Relaxed structures from a DFT study of an N dangling bond (backed by two Si) near the interface of Si3N4 on the polar faces of GaN

They can include metastable forms and reference structures, such as a clean host or a free molecule. Learned potentials proposed many of the starting structures, and made any amorphous part.

A reaction's end (Ga75H22N146Si50, net moment 1 μB), relaxed in r2SCAN:
293
Lattice="11.4786 0 0 -0.4415 11.4701 0 -0.2932 -0.2245 23.9293" pbc="T T T"
H 7.422 10.555 0.037
N 10.114 1.286 0.517
N 0.029 6.638 0.531
N 9.178 4.403 0.694
N 1.666 0.447 0.848
N 6.969 1.978 0.814
N 3.832 2.718 0.836
N 0.792 3.586 0.849
N 6.134 4.988 0.752
N 2.153 8.869 0.828
N 10.52 9.661 0.787
N 4.284 11.095 0.787
N 3.063 5.791 0.87
N 8.306 7.364 0.926
N 5.261 8.096 0.882
N 7.419 10.447 1.042
Ga 8.812 2.533 1.29
Ga 10.129 7.854 1.334
Ga 9.238 11.02 1.345
Ga 0.385 1.706 1.352
Ga 5.621 3.241 1.435
Ga 10.959 4.884 1.407
Ga 7.852 5.581 1.447
Ga 4.756 6.285 1.403
Ga 1.776 7.037 1.356
Ga 0.826 10.196 1.389
Ga 6.479 0.215 1.488
Ga 3.35 0.91 1.458
Ga 2.579 4.103 1.469
Ga 7.006 8.637 1.518
Ga 3.901 9.334 1.494
N 0.347 1.758 3.342
N 8.764 2.514 3.272
N 10.961 4.84 3.334
N 1.688 7.098 3.346
N 10.106 7.861 3.305
N 9.222 10.951 3.326
N 6.52 0.224 3.406
N 3.465 0.959 3.407
N 5.655 3.265 3.362
N 2.574 4.015 3.412
N 7.869 5.562 3.373
N 4.816 6.329 3.376
N 6.997 8.636 3.438
N 3.904 9.374 3.411
N 0.81 10.134 3.363
Ga 1.668 0.463 3.989
Ga 10.088 1.25 4
Ga 7.003 2.01 3.997
Ga 3.889 2.742 4.036
Ga 0.8 3.523 3.997
Ga 9.204 4.287 3.981
Ga 6.103 5.049 4.019
Ga 3.024 5.821 3.98
Ga -0.058 6.612 4.011
Ga 8.346 7.355 3.999
Ga 5.233 8.097 4.049
Ga 2.114 8.869 4.021
Ga 10.529 9.654 3.983
Ga 7.457 10.437 4.007
Ga 4.325 11.165 4.064
N 7 1.996 5.945
N 9.209 4.282 5.929
N 3.019 5.814 5.944
N 8.337 7.354 5.945
N 10.525 9.655 5.941
N 1.681 0.465 5.962
N 10.085 1.237 5.96
N 3.899 2.75 5.98
N 0.806 3.52 5.953
N 6.11 5.038 5.957
N -0.071 6.59 5.958
N 5.224 8.104 5.984
N 2.125 8.883 5.968
N 7.445 10.425 5.957
N 4.337 11.167 6.001
Ga 6.552 0.212 6.609
Ga 3.438 0.972 6.626
Ga 0.375 1.741 6.626
Ga 8.76 2.504 6.596
Ga 5.665 3.255 6.603
Ga 2.572 4.034 6.6
Ga 10.976 4.797 6.59
Ga 7.88 5.564 6.559
Ga 4.78 6.309 6.597
Ga 1.707 7.092 6.592
Ga 10.097 7.884 6.599
Ga 7 8.632 6.575
Ga 3.89 9.374 6.612
Ga 0.804 10.158 6.623
Ga 9.211 10.919 6.61
N 8.754 2.502 8.542
N 5.662 3.242 8.547
N 10.988 4.794 8.54
N 7.876 5.57 8.495
N 4.785 6.293 8.543
N 1.714 7.092 8.533
N 10.104 7.908 8.548
N 6.993 8.631 8.517
N 3.888 9.36 8.549
N 6.543 0.198 8.563
N 3.441 0.971 8.578
N 0.385 1.732 8.597
N 2.574 4.023 8.557
N 0.813 10.152 8.592
N 9.21 10.913 8.569
Ga 9.201 4.307 9.13
Ga -0.058 6.604 9.137
Ga 8.331 7.358 9.121
Ga 5.231 8.086 9.141
Ga 10.082 1.23 9.198
Ga 6.988 1.982 9.193
Ga 3.892 2.754 9.221
Ga 0.83 3.518 9.243
Ga 6.126 5.023 9.159
Ga 3.01 5.804 9.198
Ga 2.13 8.862 9.223
Ga 7.44 10.4 9.191
Ga 4.313 11.143 9.18
Ga 1.702 0.445 9.286
Ga 10.541 9.683 9.285
N 8.342 7.376 11.034
N 10.06 1.242 11.135
N 9.195 4.34 11.051
N 6.139 4.984 11.107
N 3.003 5.801 11.142
N -0.062 6.634 11.055
N 5.243 8.046 11.075
N 4.274 11.093 11.113
N 6.989 1.959 11.157
N 3.893 2.756 11.172
N 0.825 3.527 11.238
N 2.143 8.832 11.177
N 7.426 10.393 11.156
N 1.714 0.427 11.265
N 10.551 9.742 11.316
Ga 6.473 0.154 11.718
Ga 8.771 2.564 11.697
Ga 10.958 4.867 11.653
Ga 7.868 5.622 11.718
Ga 4.794 6.25 11.705
Ga 10.089 7.897 11.731
Ga 6.996 8.586 11.703
Ga 5.665 3.216 11.778
Ga 1.673 7.05 11.814
Ga 3.929 9.281 11.753
Ga 3.485 0.963 11.868
Ga 0.348 1.71 11.853
Ga 2.601 4.052 11.926
Ga 9.123 10.999 11.873
Ga 0.927 10.101 12.011
H 3.749 1.111 13.445
H 0.203 1.513 13.389
N 6.102 -0.014 13.549
N 8.941 2.943 13.548
N 10.792 5.192 13.582
N 8.081 5.769 13.632
N 5.013 6.093 13.599
N 9.996 7.813 13.627
N 6.982 8.274 13.59
N 1.401 7.116 13.734
N 4.058 8.672 13.74
N 2.955 4.264 13.798
N 9.025 -0.02 13.93
N 5.582 3.122 13.863
H -0.015 4.527 14.001
N 1.566 9.803 13.952
H 6.554 3.37 14.084
Si 9.149 4.564 14.081
Si 8.4 7.413 14.149
H 4.261 9.608 14.126
Si 5.495 7.601 14.193
Si -0.218 6.828 14.262
H 0.453 2.646 14.445
Si 4.561 4.637 14.355
Si 2.382 8.324 14.479
H 9.325 10.955 14.48
Si 5.6 1.315 14.581
Si 6.96 11.158 14.62
Si 8.836 1.702 14.708
N 0.555 3.389 15.141
Si 0.89 10.581 15.247
N 7.258 1.359 15.281
Si 2.178 3.891 15.266
N 1.519 0.788 15.5
N 9.208 4.314 15.746
N 10.665 10.624 15.668
N 3.369 2.719 15.845
N 4.655 0.439 15.903
N 10.101 1.823 15.898
N 5.69 7.635 15.901
N 8.467 7.846 15.854
N 6.588 10.158 15.928
N -0.384 6.778 16.008
N 4.715 4.811 16.085
Si 10.62 3.445 16.167
N 2.802 8.025 16.165
Si -0.106 0.784 16.277
Si 3.017 1.158 16.278
H 9.06 5.108 16.356
N 1.957 5.24 16.396
Si 7.035 8.571 16.444
Si 9.807 7.569 16.893
Si 4.372 7.91 16.898
N 1.282 10.005 16.884
Si 5.268 10.843 16.923
Si 4.542 3.318 16.979
H 6.425 2.033 17.074
Si 3.453 5.372 17.2
Si 0.502 5.74 17.151
Si -0.37 10.177 17.294
N 4.242 9.558 17.529
N 11.083 4.197 17.604
Si 2.505 9.154 17.599
N 5.694 2.334 17.723
H 6.83 5.973 17.75
N 2.591 1.332 17.927
N 10.301 8.892 17.94
N -0.138 0.296 17.991
N 9.402 6.41 18.076
N 4.071 6.676 18.095
N 6.835 0.085 18.188
N 3.504 3.98 18.197
N 7.069 8.74 18.155
H 2.019 0.603 18.329
H 8.766 2.128 18.54
N 0.597 6.738 18.586
Si 7.921 5.934 18.736
Si 2.678 2.71 18.938
Si 7.358 10.329 18.903
Si 10.069 3.863 19.04
N 9.639 2.185 19.059
Si 5.901 1.245 19.16
N 8.358 4.387 19.314
N 2.095 8.846 19.333
Si 10.357 0.676 19.402
Si 10.557 6.499 19.374
N 8.967 10.66 19.461
Si 10.08 9.28 19.642
Si 6.493 8.076 19.711
Si 4.27 6.248 19.821
Si 1.601 7.261 19.932
N 4.968 -0.104 19.969
N 1.314 3.026 19.963
N 3.826 2.265 20.116
N 10.933 4.958 20.068
N 5.424 4.869 20.171
N 7.474 6.777 20.186
N 2.563 5.852 20.258
N 9.852 7.752 20.326
N 4.884 7.887 20.277
N 6.645 9.69 20.343
N 6.406 2.444 20.372
Si 7.128 4.009 20.43
N 2.123 0.311 20.523
Si 1.134 4.646 20.608
N -0.062 9.883 20.596
Si 1.684 10.056 20.582
Si 3.763 0.709 20.804
Si 4.906 3.335 20.755
Si 4.764 9.695 20.806
Si 1.093 1.598 21.05
N 10.951 0.969 21.085
H -0.429 10.711 21.093
Si 8.653 7.226 21.45
N 0.69 7.365 21.54
H 0.139 8.222 21.497
N 3.104 9.854 21.68
Si 7.219 9.871 21.991
H 8.262 1.734 22.093
N 7.385 4.283 22.174
N 0.833 4.843 22.322
N 9.573 5.961 22.343
N 4.543 3.603 22.422
N 7.994 8.429 22.4
N 5.492 10.075 22.424
N 8.306 11.138 22.363
N 4.088 0.918 22.484
Si 9.64 1.23 22.466
N 1.685 2.294 22.534
H 5.497 6.117 22.549
N 10.223 3.057 22.573
Si -0.149 6.221 22.63
Si 9.021 4.344 22.829
Si 5.801 4.724 22.92
Si 3.417 2.39 23.036
Si 0.407 3.367 23.046
Si 4.024 10.788 22.955
H 6.626 1.715 23.721
H 1.916 8.646 23.735
H 10.174 9.458 23.695
H 7.954 7.351 23.836
H 5.002 7.935 23.791

A reaction's end (Ga75H22N146Si50, net moment 1 μB), relaxed in r2SCAN:
293
Lattice="11.4786 0 0 -0.4415 11.4701 0 -0.2932 -0.2245 23.9293" pbc="T T T"
H 7.202 10.315 0.042
N 10.122 1.292 0.433
N 0.037 6.643 0.528
N 9.188 4.413 0.685
N 1.672 0.446 0.832
N 6.997 1.956 0.795
N 3.849 2.713 0.836
N 0.801 3.591 0.848
N 6.141 4.978 0.755
N 2.161 8.865 0.828
N 10.528 9.656 0.769
N 4.288 11.088 0.78
N 3.068 5.784 0.865
N 8.307 7.36 0.93
N 5.268 8.083 0.896
N 7.404 10.409 1.024
Ga 0.388 1.704 1.333
Ga 8.737 2.517 1.258
Ga 10.134 7.852 1.335
Ga 9.226 11.009 1.294
Ga 5.699 3.17 1.402
Ga 10.959 4.881 1.411
Ga 4.764 6.265 1.407
Ga 1.787 7.034 1.359
Ga 0.834 10.196 1.381
Ga 6.509 0.278 1.464
Ga 3.361 0.908 1.452
Ga 2.606 4.093 1.474
Ga 7.853 5.568 1.453
Ga 3.913 9.335 1.495
Ga 7.002 8.612 1.566
N 0.351 1.754 3.321
N 8.789 2.517 3.274
N 10.968 4.842 3.333
N 1.694 7.096 3.344
N 10.108 7.858 3.3
N 9.216 10.951 3.283
N 6.525 0.205 3.408
N 3.469 0.955 3.401
N 5.655 3.266 3.363
N 2.577 4.01 3.412
N 7.875 5.558 3.376
N 4.819 6.323 3.379
N 3.907 9.368 3.411
N 0.812 10.133 3.353
N 7.002 8.621 3.467
Ga 1.673 0.463 3.978
Ga 10.089 1.248 3.982
Ga 7.011 2.005 3.962
Ga 3.904 2.739 4.026
Ga 0.803 3.518 3.988
Ga 9.211 4.278 3.978
Ga 6.104 5.036 4.015
Ga 3.028 5.816 3.979
Ga -0.052 6.612 4.008
Ga 8.354 7.342 4.01
Ga 2.116 8.869 4.015
Ga 10.526 9.659 3.964
Ga 7.456 10.437 4.001
Ga 5.229 8.089 4.056
Ga 4.335 11.162 4.056
N 10.091 1.232 5.948
N 7.005 1.994 5.93
N 0.807 3.518 5.945
N 9.214 4.283 5.93
N 3.021 5.814 5.943
N 10.525 9.656 5.926
N 1.683 0.466 5.952
N 3.901 2.749 5.975
N 6.114 5.039 5.957
N -0.068 6.591 5.955
N 8.343 7.351 5.951
N 5.224 8.102 5.988
N 2.126 8.883 5.963
N 7.452 10.423 5.953
N 4.338 11.166 5.997
Ga 6.556 0.215 6.594
Ga 3.441 0.972 6.616
Ga 0.377 1.74 6.616
Ga 8.762 2.5 6.58
Ga 5.672 3.251 6.589
Ga 2.575 4.031 6.592
Ga 10.979 4.796 6.584
Ga 7.883 5.56 6.558
Ga 4.783 6.306 6.595
Ga 1.71 7.093 6.587
Ga 10.102 7.886 6.593
Ga 7.003 8.632 6.569
Ga 3.891 9.377 6.607
Ga 0.804 10.16 6.612
Ga 9.214 10.92 6.602
N 8.757 2.503 8.532
N 5.664 3.243 8.539
N 10.99 4.797 8.536
N 7.878 5.572 8.495
N 4.786 6.294 8.541
N 1.715 7.095 8.528
N 10.107 7.912 8.543
N 6.994 8.634 8.513
N 3.889 9.363 8.545
N 6.544 0.2 8.555
N 3.442 0.973 8.571
N 0.386 1.735 8.59
N 2.574 4.025 8.551
N 0.814 10.156 8.584
N 9.212 10.916 8.563
Ga 9.203 4.307 9.121
Ga -0.057 6.608 9.13
Ga 8.332 7.361 9.113
Ga 5.232 8.089 9.133
Ga 10.084 1.234 9.188
Ga 6.991 1.984 9.181
Ga 3.894 2.757 9.209
Ga 0.831 3.521 9.234
Ga 6.127 5.024 9.15
Ga 3.01 5.806 9.191
Ga 2.13 8.866 9.214
Ga 7.441 10.403 9.18
Ga 4.315 11.148 9.168
Ga 1.704 0.449 9.277
Ga 10.543 9.687 9.276
N 9.195 4.345 11.045
N -0.063 6.64 11.05
N 8.342 7.382 11.028
N 10.06 1.248 11.129
N 6.99 1.964 11.149
N 6.139 4.99 11.101
N 3.002 5.807 11.136
N 5.243 8.052 11.069
N 7.427 10.399 11.148
N 4.274 11.099 11.105
N 3.893 2.762 11.164
N 0.824 3.532 11.232
N 2.142 8.838 11.171
N 1.715 0.434 11.261
N 10.551 9.748 11.309
Ga 10.957 4.873 11.645
Ga 6.473 0.159 11.707
Ga 8.771 2.569 11.69
Ga 7.868 5.628 11.708
Ga 4.794 6.256 11.695
Ga 10.088 7.903 11.723
Ga 6.995 8.592 11.694
Ga 3.928 9.287 11.741
Ga 0.347 1.717 11.846
Ga 5.665 3.222 11.766
Ga 1.672 7.055 11.806
Ga 3.488 0.97 11.855
Ga 2.6 4.057 11.915
Ga 9.123 11.005 11.86
Ga 0.925 10.109 12.001
H 3.772 1.125 13.438
H 0.202 1.523 13.383
N 6.098 -0.011 13.538
N 8.94 2.952 13.543
N 10.789 5.203 13.577
N 8.078 5.778 13.625
N 5.009 6.102 13.591
N 9.992 7.824 13.62
N 6.979 8.284 13.584
N 1.398 7.126 13.728
N 4.054 8.681 13.733
N 2.95 4.272 13.788
N 9.019 -0.007 13.924
N 5.576 3.132 13.853
N 1.561 9.814 13.948
H -0.018 4.539 13.995
H 6.548 3.378 14.077
Si 9.146 4.574 14.073
Si 8.396 7.421 14.139
H 4.259 9.618 14.115
Si 5.491 7.61 14.183
Si 4.556 4.645 14.342
Si -0.222 6.84 14.254
H 0.444 2.656 14.437
Si 2.379 8.335 14.47
H 9.318 10.965 14.472
Si 5.585 1.321 14.561
Si 6.953 11.17 14.61
Si 8.827 1.712 14.701
N 0.549 3.396 15.137
Si 0.882 10.59 15.24
N 7.247 1.369 15.269
Si 2.172 3.9 15.255
N 1.509 0.797 15.496
N 9.203 4.327 15.741
N 10.657 10.635 15.666
N 3.361 2.728 15.837
N 8.463 7.856 15.848
N 4.646 0.446 15.893
N 10.091 1.834 15.898
N 5.687 7.645 15.894
N 6.584 10.171 15.921
N -0.388 6.794 16.004
N 4.71 4.82 16.073
Si 10.614 3.457 16.161
N 2.796 8.038 16.158
Si -0.114 0.796 16.27
Si 3.01 1.167 16.269
H 9.053 5.12 16.35
N 1.952 5.252 16.384
Si 7.032 8.584 16.431
Si 9.8 7.582 16.888
Si 4.367 7.92 16.888
N 1.274 10.016 16.881
Si 5.262 10.855 16.911
Si 4.537 3.328 16.966
H 6.419 2.042 17.063
Si 0.501 5.755 17.141
Si 3.448 5.381 17.186
Si -0.377 10.188 17.288
N 4.239 9.568 17.521
N 11.081 4.209 17.598
Si 2.502 9.165 17.588
N 5.687 2.344 17.711
H 6.825 6.001 17.768
N 2.581 1.342 17.917
N 10.279 8.916 17.939
N -0.155 0.303 17.991
N 9.402 6.426 18.075
N 4.066 6.684 18.084
N 7.073 8.757 18.145
N 6.83 0.102 18.18
N 3.499 3.991 18.186
H 2.022 0.608 18.326
H 8.758 2.145 18.587
N 0.599 6.756 18.575
Si 7.924 5.955 18.745
Si 2.683 2.718 18.928
Si 7.35 10.347 18.892
Si 10.073 3.882 19.035
N 9.648 2.203 19.075
Si 5.883 1.26 19.151
N 8.363 4.405 19.313
N 2.093 8.86 19.323
Si 10.359 0.688 19.403
Si 10.565 6.512 19.367
N 8.952 10.68 19.518
Si 10.079 9.294 19.642
Si 6.485 8.087 19.692
Si 4.271 6.247 19.805
Si 1.605 7.274 19.924
N 4.959 -0.109 19.959
N 1.327 3.035 19.966
N 3.852 2.261 20.085
N 10.941 4.973 20.064
N 5.429 4.875 20.152
N 2.563 5.861 20.247
N 7.48 6.809 20.195
N 9.866 7.765 20.318
N 4.878 7.891 20.259
N 6.622 9.707 20.32
N 6.417 2.452 20.361
Si 7.133 4.02 20.427
N 2.122 0.324 20.508
Si 1.144 4.662 20.603
N -0.063 9.898 20.591
Si 1.682 10.067 20.573
Si 3.763 0.714 20.794
Si 4.912 3.342 20.75
Si 4.724 9.686 20.792
N 10.969 0.973 21.105
Si 1.118 1.613 21.055
H -0.42 10.72 21.099
Si 8.669 7.268 21.446
N 0.698 7.381 21.532
H 0.149 8.239 21.49
H 8.443 1.803 21.683
N 3.087 9.855 21.671
Si 7.157 9.869 21.952
N 7.396 4.3 22.162
N 0.845 4.869 22.315
N 9.575 6.002 22.343
N 8.457 -0.077 22.396
Si 9.74 1.366 22.428
N 4.539 3.611 22.407
N 8.056 8.527 22.367
N 5.46 10.036 22.415
N 4.076 0.912 22.469
N 1.7 2.311 22.533
H 5.505 6.1 22.545
N 10.241 3.117 22.558
Si -0.14 6.245 22.634
Si 9.013 4.391 22.837
Si 5.809 4.708 22.933
H 7.76 0.427 22.964
Si 3.443 2.39 23.045
Si 4.011 10.791 22.959
Si 0.445 3.399 23.054
H 1.928 8.641 23.735
H 10.2 9.427 23.676
H 7.946 7.323 23.847
H 5.018 7.922 23.806

A reaction's end (Ga75H20N146Si50, net moment 1 μB), relaxed in r2SCAN:
291
Lattice="11.4786 0 0 -0.4415 11.4701 0 -0.2932 -0.2245 23.9293" pbc="T T T"
H 7.177 10.331 0.023
N 10.129 1.233 0.445
N 0.029 6.627 0.541
N 9.18 4.399 0.687
N 1.672 0.435 0.837
N 6.982 1.971 0.827
N 3.834 2.716 0.84
N 0.759 3.563 0.834
N 6.127 4.982 0.763
N 2.16 8.859 0.83
N 10.53 9.636 0.778
N 4.296 11.094 0.785
N 3.052 5.777 0.865
N 8.3 7.354 0.927
N 5.258 8.081 0.891
N 7.403 10.411 1.005
Ga 8.728 2.501 1.252
Ga 10.128 7.839 1.343
Ga 9.22 10.97 1.31
Ga 0.391 1.682 1.361
Ga 5.682 3.179 1.415
Ga 10.946 4.873 1.417
Ga 4.748 6.263 1.412
Ga 1.778 7.03 1.364
Ga 0.832 10.184 1.385
Ga 6.518 0.28 1.46
Ga 3.361 0.904 1.453
Ga 2.578 4.086 1.465
Ga 7.843 5.561 1.456
Ga 3.91 9.339 1.492
Ga 6.994 8.616 1.553
N 0.347 1.743 3.335
N 8.79 2.507 3.274
N 10.962 4.834 3.337
N 1.687 7.091 3.35
N 10.102 7.848 3.307
N 9.211 10.938 3.292
N 6.525 0.199 3.41
N 3.465 0.95 3.403
N 5.645 3.265 3.375
N 2.563 4.004 3.407
N 7.87 5.551 3.378
N 4.81 6.319 3.383
N 3.903 9.366 3.411
N 0.808 10.125 3.358
N 6.997 8.615 3.459
Ga 1.674 0.452 3.987
Ga 10.082 1.237 3.99
Ga 7.006 2.001 3.96
Ga 3.893 2.736 4.03
Ga 0.796 3.511 3.997
Ga 9.205 4.269 3.982
Ga 6.097 5.034 4.021
Ga 3.019 5.809 3.982
Ga -0.057 6.604 4.014
Ga 8.346 7.337 4.012
Ga 2.115 8.863 4.02
Ga 10.523 9.648 3.972
Ga 7.449 10.428 4.007
Ga 5.224 8.086 4.055
Ga 4.335 11.159 4.057
N 7.002 1.99 5.932
N 9.211 4.277 5.934
N 3.017 5.807 5.947
N 10.524 9.649 5.933
N 1.682 0.459 5.96
N 10.088 1.225 5.955
N 3.896 2.745 5.979
N 0.804 3.512 5.953
N 6.111 5.036 5.963
N -0.07 6.584 5.961
N 8.339 7.347 5.954
N 5.222 8.098 5.99
N 2.125 8.878 5.968
N 7.45 10.416 5.958
N 4.337 11.162 6
Ga 6.555 0.211 6.598
Ga 3.44 0.967 6.622
Ga 0.374 1.733 6.623
Ga 8.759 2.495 6.585
Ga 5.669 3.246 6.592
Ga 2.572 4.026 6.6
Ga 10.975 4.791 6.591
Ga 7.88 5.556 6.563
Ga 4.779 6.302 6.599
Ga 1.708 7.087 6.593
Ga 10.099 7.88 6.599
Ga 7 8.626 6.576
Ga 3.89 9.373 6.612
Ga 0.804 10.153 6.619
Ga 9.211 10.913 6.609
N 8.757 2.5 8.539
N 5.664 3.24 8.544
N 10.99 4.793 8.543
N 7.878 5.568 8.501
N 4.786 6.291 8.546
N 1.715 7.091 8.535
N 10.107 7.907 8.55
N 6.994 8.629 8.52
N 6.545 0.197 8.56
N 3.442 0.969 8.578
N 0.386 1.73 8.597
N 2.574 4.021 8.559
N 3.889 9.359 8.551
N 0.814 10.151 8.591
N 9.212 10.911 8.57
Ga 9.203 4.304 9.129
Ga -0.056 6.604 9.139
Ga 8.332 7.357 9.121
Ga 5.232 8.085 9.141
Ga 10.084 1.23 9.196
Ga 6.991 1.981 9.188
Ga 3.895 2.753 9.217
Ga 0.831 3.517 9.242
Ga 6.126 5.02 9.157
Ga 3.011 5.803 9.199
Ga 2.131 8.862 9.223
Ga 7.441 10.399 9.187
Ga 4.316 11.144 9.176
Ga 1.704 0.445 9.284
Ga 10.544 9.682 9.283
N 8.345 7.379 11.036
N 10.063 1.245 11.136
N 9.198 4.344 11.053
N 6.141 4.988 11.109
N 3.005 5.804 11.145
N -0.059 6.638 11.058
N 5.246 8.05 11.077
N 4.277 11.096 11.112
N 6.993 1.963 11.156
N 3.895 2.759 11.172
N 0.827 3.53 11.24
N 2.146 8.835 11.181
N 7.43 10.396 11.156
N 1.717 0.43 11.268
N 10.554 9.745 11.317
Ga 6.476 0.157 11.714
Ga 8.774 2.567 11.698
Ga 10.961 4.871 11.654
Ga 7.871 5.626 11.718
Ga 4.797 6.255 11.705
Ga 10.092 7.9 11.733
Ga 6.999 8.59 11.704
Ga 5.668 3.22 11.774
Ga 1.676 7.053 11.817
Ga 3.932 9.285 11.751
Ga 3.49 0.966 11.864
Ga 0.35 1.714 11.854
Ga 2.604 4.054 11.925
Ga 9.127 11.002 11.867
Ga 0.929 10.106 12.011
H 3.768 1.117 13.445
H 0.206 1.521 13.391
N 6.105 -0.008 13.546
N 8.948 2.951 13.551
N 10.796 5.202 13.587
N 8.084 5.778 13.635
N 5.016 6.104 13.601
N 10 7.822 13.631
N 6.987 8.284 13.594
N 1.405 7.125 13.741
N 4.061 8.681 13.745
N 2.955 4.275 13.799
N 9.028 -0.01 13.932
N 5.583 3.133 13.863
H -0.011 4.537 14.004
N 1.568 9.812 13.962
H 6.555 3.381 14.085
Si 9.153 4.573 14.082
H 4.265 9.619 14.126
Si 8.404 7.421 14.151
Si 5.499 7.611 14.196
Si -0.215 6.839 14.267
H 0.453 2.657 14.45
Si 4.561 4.648 14.353
Si 2.387 8.334 14.483
H 9.325 10.962 14.481
Si 5.598 1.324 14.572
Si 6.961 11.169 14.617
Si 8.837 1.711 14.709
N 0.556 3.397 15.15
N 7.258 1.369 15.276
Si 2.179 3.903 15.267
Si 0.894 10.589 15.257
N 1.521 0.797 15.508
N 9.209 4.326 15.749
N 10.67 10.635 15.684
N 3.371 2.733 15.846
N 4.658 0.45 15.902
N 10.1 1.832 15.908
N 5.698 7.647 15.908
N 8.473 7.86 15.86
N 6.592 10.171 15.929
N -0.381 6.794 16.018
N 4.716 4.827 16.084
Si 10.619 3.456 16.172
N 2.808 8.038 16.172
Si -0.103 0.797 16.282
Si 3.023 1.17 16.277
H 9.054 5.117 16.36
N 1.958 5.252 16.4
Si 7.042 8.586 16.445
Si 9.809 7.585 16.903
Si 4.379 7.923 16.903
N 1.288 10.019 16.902
Si 5.275 10.86 16.921
Si 4.547 3.334 16.976
H 6.431 2.05 17.061
Si 3.456 5.388 17.201
Si 0.506 5.752 17.155
Si -0.363 10.192 17.307
N 4.251 9.573 17.533
N 11.08 4.207 17.611
Si 2.514 9.162 17.607
N 5.702 2.35 17.715
H 6.824 6.026 17.806
N 2.599 1.344 17.925
N -0.145 0.31 18.006
N 10.295 8.919 17.957
N 9.405 6.431 18.089
N 4.072 6.692 18.102
N 6.861 0.113 18.179
N 3.509 3.995 18.195
N 7.091 8.764 18.159
H 2.064 0.601 18.346
H 8.755 2.133 18.636
N 0.607 6.749 18.591
Si 7.93 5.973 18.776
Si 2.688 2.724 18.932
Si 7.373 10.355 18.895
Si 10.068 3.882 19.049
N 9.649 2.202 19.114
Si 5.921 1.271 19.156
N 8.362 4.415 19.329
N 2.113 8.845 19.343
Si 10.378 0.691 19.424
Si 10.569 6.508 19.379
N 8.982 10.677 19.536
Si 6.509 8.11 19.722
Si 10.116 9.288 19.667
Si 4.283 6.267 19.826
Si 1.609 7.263 19.945
N 4.992 -0.081 19.96
N 1.32 3.028 19.961
N 3.833 2.284 20.112
N 10.938 4.97 20.074
N 5.431 4.893 20.166
N 7.497 6.831 20.228
N 2.57 5.855 20.271
N 9.891 7.761 20.333
N 4.901 7.915 20.277
N 6.654 9.736 20.333
N 6.411 2.47 20.364
Si 7.124 4.031 20.436
N 2.156 0.312 20.506
Si 1.136 4.649 20.612
N -0.022 9.883 20.617
Si 1.726 10.058 20.592
Si 3.79 0.729 20.799
Si 4.907 3.357 20.756
Si 4.79 9.726 20.812
Si 1.151 1.6 21.046
N 11.015 0.952 21.116
H -0.378 10.709 21.118
Si 8.682 7.315 21.473
H 0.168 8.224 21.53
N 0.706 7.358 21.564
N 3.148 9.871 21.686
Si 7.267 10.025 21.942
N 8.578 0.101 22.085
N 7.367 4.299 22.173
N 0.783 4.82 22.322
N 4.52 3.631 22.412
N 9.555 5.991 22.357
N 8.143 8.637 22.355
N 5.539 10.126 22.423
N 4.083 0.934 22.476
Si 9.827 1.232 22.505
N 1.685 2.296 22.536
N 10.131 3.016 22.524
H 5.495 6.116 22.562
Si -0.16 6.224 22.648
Si 8.972 4.371 22.839
Si 5.789 4.719 22.941
Si 3.434 2.402 23.048
Si 0.386 3.343 23.04
Si 4.06 10.827 22.967
H 1.926 8.633 23.737
H 10.173 9.4 23.685
H 7.949 7.306 23.845
H 5.004 7.91 23.801
